Relaxed crystal structures

MnAl6 (Cmcm), relaxed in LDA:
{"group": "Cmcm", "cell": {"a": 7.417, "b": 6.359, "c": 8.684}, "sites": [["Mn", "4c", 0, 0.0431, 0.25], ["Al", "8e", 0.173, 0, 0], ["Al", "8f", 0, 0.3588, 0.1003], ["Al", "8g", 0.1827, 0.7141, 0.25]]}

TcAl6 (Cmcm), relaxed in LDA:
{"group": "Cmcm", "cell": {"a": 7.522, "b": 6.51, "c": 8.895}, "sites": [["Tc", "4c", 0, 0.0436, 0.25], ["Al", "8e", 0.1759, 0, 0], ["Al", "8f", 0, 0.3659, 0.1002], ["Al", "8g", 0.1809, 0.7091, 0.25]]}

OsAl6 (Cmcm), relaxed in r2SCAN:
{"group": "Cmcm", "cell": {"a": 7.459, "b": 6.535, "c": 8.949}, "sites": [["Os", "4c", 0, 0.0347, 0.25], ["Al", "8e", 0.1806, 0, 0], ["Al", "8f", 0, 0.3582, 0.0981], ["Al", "8g", 0.1795, 0.6995, 0.25]]}
